Relaxed structures from a DFT study of the aqueous equilibrium [In(H2O)6]³⁺ + C8H4O4²⁻ ⇌ [In(C8H5O4)(OH)(H2O)4]⁺ + H2O; ligand, in any protonation state: phthalate

They can include metastable forms and fragments. Learned potentials proposed many of the starting structures.

A dissolved species (8 C, 14 H, 1 In and 9 O atoms, charge +1, singlet), relaxed in B3LYP-D4 in a continuum of water:
32
pbc="F F F"
In 0.134 -1.401 -2.11
O 0.244 -0.853 -0.02
C 1.215 -0.226 0.548
O 2.417 -0.361 0.239
C 0.83 0.727 1.638
C 1.799 1.144 2.56
C 1.47 2.018 3.597
C 0.16 2.488 3.722
C -0.819 2.082 2.811
C -0.488 1.211 1.765
C -1.576 0.876 0.792
O -2.54 0.148 1.336
O -1.634 1.291 -0.36
H 2.816 0.763 2.464
H 2.236 2.328 4.311
H -0.107 3.172 4.531
H -1.842 2.453 2.903
O -2.087 -1.048 -1.849
O -0.133 -3.512 -1.348
O 0.083 -1.904 -4.097
O 0.323 0.865 -2.318
O 2.35 -1.692 -2.005
H -0.573 -3.58 -0.484
H -2.223 -0.148 -1.478
H -0.784 -1.682 -4.47
H -0.288 1.273 -1.664
H 2.842 -1.271 -2.729
H -0.631 -4.093 -1.948
H 2.593 -1.206 -1.158
H 0.058 1.206 -3.188
H -3.266 0.007 0.696
H -2.58 -1.074 -2.686

A dissolved species (8 C, 12 H, 1 In and 8 O atoms, charge +1, singlet), relaxed in B3LYP-D4 in a continuum of water:
29
pbc="F F F"
In -1.152 0.383 -1.158
O -1.54 0.998 0.837
C -0.746 0.98 1.862
O -1.049 1.513 2.934
C 0.556 0.218 1.758
C 0.733 -0.824 2.684
C 1.881 -1.615 2.665
C 2.894 -1.345 1.741
C 2.749 -0.285 0.845
C 1.579 0.491 0.825
C 1.537 1.596 -0.207
O 0.616 1.56 -1.119
O 2.414 2.465 -0.195
H -0.051 -1.018 3.419
H 1.988 -2.435 3.379
H 3.803 -1.951 1.723
H 3.549 -0.056 0.138
O -3.107 -0.646 -1.367
O -0.732 -0.118 -3.281
O -2.316 2.157 -1.854
O -0.35 -1.669 -0.783
H -1.4 -0.684 -3.705
H -3.1 -1.584 -1.106
H -2.571 2.136 -2.793
H -0.489 -1.964 0.135
H 0.611 -1.729 -0.927
H -1.851 3.003 -1.725
H -3.829 -0.232 -0.861
H -0.63 0.657 -3.861

A dissolved species (8 C, 14 H, 1 In and 9 O atoms, charge +1, singlet), relaxed in B3LYP-D4 in a continuum of water:
32
pbc="F F F"
In -0.893 -0.206 1.635
O -0.372 1.222 -0.021
C 0.869 1.338 -0.351
O 1.728 1.867 0.385
C 1.268 0.755 -1.677
C 2.145 1.443 -2.521
C 2.483 0.913 -3.771
C 1.948 -0.312 -4.178
C 1.074 -1.01 -3.338
C 0.736 -0.489 -2.085
C -0.167 -1.257 -1.159
O -1.241 -1.73 -1.584
O 0.216 -1.362 0.067
H 2.547 2.408 -2.204
H 3.162 1.461 -4.427
H 2.214 -0.73 -5.152
H 0.666 -1.975 -3.646
O 0.126 -1.959 2.689
O -2.424 1.501 1.712
O -1.944 -0.477 3.634
O 0.663 0.983 2.695
O -2.55 -1.37 0.737
H 0.686 -2.427 2.045
H 0.712 -1.713 3.425
H -2.559 1.93 2.575
H -2.091 2.199 1.121
H -2.885 -0.234 3.667
H -1.898 -1.392 3.962
H 1.141 1.508 1.993
H 0.28 1.63 3.313
H -2.26 -1.64 -0.181
H -3.382 -0.876 0.639

A dissolved species (8 C, 12 H, 1 In and 8 O atoms, charge +1, singlet), relaxed in B3LYP-D4 in a continuum of water:
29
pbc="F F F"
In -2.612 0.56 -0.094
O -0.684 0.703 -1.338
C 0.01 0.452 -0.31
O -0.562 0.341 0.819
C 1.496 0.323 -0.409
C 2.238 1.481 -0.656
C 3.635 1.425 -0.695
C 4.294 0.21 -0.492
C 3.558 -0.951 -0.256
C 2.155 -0.91 -0.216
C 1.374 -2.163 -0.043
O 2.087 -3.181 0.431
O 0.188 -2.278 -0.324
H 1.721 2.431 -0.803
H 4.206 2.336 -0.885
H 5.385 0.163 -0.525
H 4.07 -1.903 -0.119
O -2.411 2.745 0.448
O -3.498 0.05 1.9
O -4.257 1.003 -1.209
O -2.514 -1.661 -0.487
H -4.608 0.191 -1.607
H -1.593 -1.998 -0.407
H -1.825 2.921 1.205
H -4.223 0.633 2.186
H -3.053 -2.189 0.126
H -2.856 0.047 2.631
H 1.526 -3.979 0.482
H -3.248 3.199 0.646

A dissolved species with 12 outer waters (8 C, 38 H, 1 In and 21 O atoms, charge +1, singlet), relaxed in B3LYP-D4 in a continuum of water:
68
pbc="F F F"
In 1.016 -0.066 -1.321
O 1.169 0.91 0.609
C 2.153 1.597 1.061
O 3.329 1.503 0.65
C 1.804 2.561 2.155
C 2.82 3.3 2.778
C 2.526 4.199 3.803
C 1.203 4.365 4.221
C 0.18 3.632 3.614
C 0.471 2.736 2.578
C -0.707 2.029 1.966
O -1.175 1.046 2.679
O -1.254 2.442 0.934
H 3.85 3.156 2.45
H 3.329 4.767 4.278
H 0.962 5.064 5.025
H -0.854 3.76 3.942
O -1.144 0.486 -1.187
O 0.827 -1.914 -0.153
O 0.717 -0.951 -3.205
O 1.445 1.966 -2.165
O 3.224 -0.335 -1.294
H 0.554 -1.771 0.802
H -1.35 1.036 -0.405
H -0.234 -0.937 -3.397
H 0.866 2.709 -1.831
H 3.656 -0.057 -2.152
H 0.198 -2.581 -0.546
H 3.484 0.335 -0.603
H 1.438 1.949 -3.146
H -2.141 0.704 2.38
H -1.75 -0.308 -1.187
O 0.136 -1.62 2.383
H -0.549 -2.319 2.496
H -0.311 -0.768 2.529
O -3.489 0.275 2.162
H -3.549 -0.657 1.807
H -3.834 0.866 1.451
O -1.677 -3.704 2.434
H -1.401 -4.44 1.836
H -1.909 -4.123 3.276
O 0.027 3.896 -1.019
H -0.433 3.441 -0.275
H -0.682 4.292 -1.549
O -3.668 -2.212 1.195
H -3.335 -2.089 0.277
H -2.988 -2.768 1.641
O -2.614 -1.73 -1.322
H -3.22 -1.774 -2.076
H -1.981 -2.487 -1.43
O 4.27 0.353 -3.661
H 4.826 1.145 -3.604
H 3.46 0.638 -4.151
O 1.812 0.963 -4.691
H 1.526 1.011 -5.614
H 1.348 0.177 -4.277
O -3.987 2.218 0.272
H -3.033 2.392 0.417
H -4.046 1.912 -0.645
O 1.12 -3.6 -3.295
H 1.023 -2.605 -3.312
H 0.935 -3.892 -4.2
O -0.771 -3.684 -1.357
H -0.145 -3.859 -2.104
H -0.816 -4.481 -0.784
O -0.943 -5.643 0.591
H -1.599 -6.349 0.477
H -0.111 -6.105 0.789

A dissolved species with 12 outer waters (8 C, 38 H, 1 In and 21 O atoms, charge +1, singlet), relaxed in B3LYP-D4 in a continuum of water:
68
pbc="F F F"
In -0.129 -0.479 0.335
O 0.097 0.627 -1.592
C 1.178 1.054 -2.139
O 1.676 2.173 -1.872
C 1.849 0.167 -3.143
C 2.827 0.705 -3.993
C 3.448 -0.088 -4.959
C 3.089 -1.433 -5.088
C 2.113 -1.981 -4.251
C 1.497 -1.194 -3.272
C 0.495 -1.844 -2.357
O -0.576 -2.277 -2.817
O 0.828 -1.943 -1.113
H 3.086 1.76 -3.899
H 4.205 0.346 -5.616
H 3.568 -2.059 -5.844
H 1.836 -3.033 -4.348
O 1.489 -1.64 1.448
O -1.626 1.219 0.542
O -1.125 -1.06 2.277
O 1.22 1.102 1.182
O -1.868 -1.624 -0.473
H 2.364 -1.469 0.994
H 1.585 -1.281 2.351
H -2.344 1.094 1.206
H -1.238 2.109 0.623
H -2.071 -0.774 2.272
H -1.124 -2.061 2.375
H 0.905 2.012 0.974
H 1.216 0.986 2.169
H -1.623 -1.997 -1.353
H -2.708 -1.1 -0.608
O 1.244 1.256 6.176
H 0.772 2.099 6.27
H 0.884 0.697 6.883
O 1.021 0.151 3.666
H 0.116 -0.193 3.532
H 1.058 0.538 4.572
O 4.132 1.483 -0.631
H 3.327 1.826 -1.073
H 4.242 2.044 0.151
O -1.094 -3.696 2.413
H -0.654 -3.972 1.566
H -0.512 -4.016 3.119
O -4.044 -0.121 -0.878
H -4.733 -0.552 -1.406
H -3.569 0.496 -1.499
O 0.185 3.381 0.019
H 0.748 3.039 -0.731
H 0.58 4.222 0.295
O -2.127 3.969 -1.51
H -2.827 4.253 -0.903
H -1.342 3.817 -0.937
O -2.486 1.395 -2.516
H -2.443 2.323 -2.187
H -1.606 1.037 -2.276
O -5.545 0.982 3.629
H -5.498 1.942 3.766
H -5.48 0.606 4.521
O 0.026 -4.347 0.018
H 0.833 -4.877 0.108
H 0.32 -3.502 -0.395
O -3.591 0.071 1.929
H -4.294 0.398 2.54
H -4.004 -0.065 1.053
O 3.771 -1.145 0.156
H 3.882 -0.198 -0.111
H 4.572 -1.361 0.656

A dissolved species with 12 outer waters (8 C, 40 H, 1 In and 22 O atoms, charge +1, singlet), relaxed in B3LYP-D4 in a continuum of water:
71
pbc="F F F"
In 0.716 -0.703 -0.062
O 0.859 0.511 1.783
C 1.439 1.646 1.951
O 2.332 2.112 1.22
C 1.036 2.429 3.174
C 2.014 2.642 4.151
C 1.705 3.328 5.328
C 0.413 3.819 5.534
C -0.567 3.617 4.563
C -0.269 2.927 3.376
C -1.324 2.753 2.339
O -2.552 2.831 2.802
O -1.072 2.548 1.149
H 3.022 2.253 3.992
H 2.478 3.48 6.085
H 0.168 4.363 6.449
H -1.573 4.012 4.712
O -1.593 -0.049 0.238
O 2.171 -2.493 0.062
O 0.021 -1.596 -1.842
O 0.448 1.423 -1.166
O 2.81 0.075 -0.367
H 2.828 -2.491 -0.682
H -1.566 0.902 0.477
H -0.84 -1.212 -2.099
H 0.182 2.069 -0.489
H 3.094 0.186 -1.313
H 1.743 -3.381 0.014
H 2.795 0.964 0.076
H -0.231 1.523 -1.878
H -3.248 2.608 2.093
H -2.043 -0.098 -0.646
O -0.124 -2.198 1.455
H -0.591 -1.765 2.213
H -0.773 -2.763 0.977
O -1.353 -3.637 -0.509
H -0.955 -2.972 -1.122
H -2.248 -3.816 -0.834
O -1.068 -0.66 3.491
H -1.975 -0.462 3.184
H -0.485 -0.031 3.017
O 1.331 -3.787 -2.935
H 0.802 -3.032 -2.586
H 1.312 -4.428 -2.199
O 1.246 -0.674 -4.064
H 0.798 -1 -3.231
H 1.4 -1.469 -4.597
O -1.383 1.906 -3.157
H -1.759 2.799 -3.145
H -0.926 1.799 -4.035
O 3.771 -2.674 -2.144
H 2.984 -3.064 -2.592
H 3.843 -1.763 -2.497
O 0.021 1.371 -5.382
H -0.513 1.014 -6.109
H 0.463 0.584 -4.973
O 3.579 0.032 -2.933
H 4.104 0.695 -3.405
H 2.754 -0.12 -3.463
O 1.012 -4.974 -0.343
H 1.111 -5.732 0.252
H 0.059 -4.725 -0.321
O -4.445 2.004 1.242
H -4.287 2.065 0.287
H -4.296 1.053 1.47
O -3.576 -0.461 2.054
H -2.89 -0.495 1.343
H -4.06 -1.299 1.995
O -2.538 -0.328 -2.251
H -2.288 0.525 -2.685
H -3.456 -0.515 -2.495
